Relaxed crystal structures

CeSnCl6 (P-31c), relaxed in r2SCAN+rVV10:
{"group": "P-31c", "cell": {"a": 6.56, "c": 12.455}, "sites": [["Ce", "2c", "1/3", "2/3", 0.25], ["Sn", "2b", 0, 0, 0], ["Cl", "12i", -0.0027, 0.3446, 0.1277]]}

HfSnCl6 (P312), relaxed in r2SCAN+rVV10:
{"group": "P312", "cell": {"a": 6.827, "c": 5.876}, "sites": [["Hf", "1d", "1/3", "2/3", 0.5], ["Sn", "1f", "2/3", "1/3", 0.5], ["Cl", "6l", 0.3315, -0.0397, 0.2593]]}

NaTaCl6 (P312), relaxed in r2SCAN+rVV10:
{"group": "P312", "cell": {"a": 6.557, "c": 5.803}, "sites": [["Ta", "1d", "1/3", "2/3", 0.5], ["Na", "1f", "2/3", "1/3", 0.5], ["Cl", "6l", 0.3285, -0.0429, 0.2631]]}

CaHfCl6 (P312), relaxed in r2SCAN+rVV10:
{"group": "P312", "cell": {"a": 6.661, "c": 5.922}, "sites": [["Hf", "1d", "1/3", "2/3", 0.5], ["Ca", "1f", "2/3", "1/3", 0.5], ["Cl", "6l", 0.3376, -0.0301, 0.2601]]}

LuYCl6 (Cc), relaxed in r2SCAN+rVV10:
{"group": "Cc", "cell": {"a": 11.618, "b": 6.754, "c": 11.847, "beta": 89.89}, "sites": [["Y", "4a", 0.3333, 0.1641, 0.25], ["Lu", "4a", 0.667, 0.164, 0.2497], ["Cl", "4a", 0.0031, 0.5251, 0.3744], ["Cl", "4a", 0.1764, 0.9796, 0.3727], ["Cl", "4a", 0.8211, 0.9905, 0.372], ["Cl", "4a", 0.0035, 0.8034, 0.1249], ["Cl", "4a", 0.1754, 0.3461, 0.1284], ["Cl", "4a", 0.8214, 0.3373, 0.1274]]}

LuAcCl6 (P312), relaxed in r2SCAN+rVV10:
{"group": "P312", "cell": {"a": 7.16, "c": 6.03}, "sites": [["Lu", "1d", "1/3", "2/3", 0.5], ["Ac", "1f", "2/3", "1/3", 0.5], ["Cl", "6l", 0.3421, -0.032, 0.2555]]}

LuAcCl6 (P3), relaxed in r2SCAN+rVV10:
{"group": "P3", "cell": {"a": 7.024, "c": 4.998}, "sites": [["Lu", "1a", 0, 0, 0], ["Ac", "1b", "1/3", "2/3", 0.3247], ["Cl", "3d", 0.0686, 0.3814, 0.8287], ["Cl", "3d", 0.3189, 0.2468, 0.3244]]}

AcAlCl6 (P-4), relaxed in r2SCAN+rVV10:
{"group": "P-4", "cell": {"a": 5.75, "c": 8.123}, "sites": [["Ac", "1a", 0, 0, 0], ["Al", "1b", 0, 0, 0.5], ["Cl", "2g", 0, 0.5, 0.03], ["Cl", "4h", 0.2386, 0.1666, 0.3356]]}

LuAcCl6 (C2), relaxed in r2SCAN+rVV10:
{"group": "C2", "cell": {"a": 7.228, "b": 12.562, "c": 6.168, "beta": 113.74}, "sites": [["Lu", "2a", 0, 0.1667, 0], ["Ac", "2a", 0, 0.8364, 0], ["Cl", "4c", 0.2228, 0.0175, 0.2663], ["Cl", "4c", 0.2413, 0.3143, 0.2597], ["Cl", "4c", 0.7796, 0.1687, 0.2392]]}

AcAlCl6 (C2), relaxed in r2SCAN+rVV10:
{"group": "C2", "cell": {"a": 10.736, "b": 11.06, "c": 8.483, "beta": 107.06}, "sites": [["Al", "4c", 0.2054, 0, 0.4579], ["Ac", "4c", 0.2221, 0.038, 0.9266], ["Cl", "2a", 0, 0.148, 0], ["Cl", "2a", 0, 0.5317, 0], ["Cl", "4c", 0.0336, 0.9129, 0.3048], ["Cl", "4c", 0.1648, 0.1567, 0.5878], ["Cl", "4c", 0.1684, 0.5519, 0.6856], ["Cl", "4c", 0.2019, 0.3827, 0.3398], ["Cl", "4c", 0.2086, 0.7935, 0.0291]]}
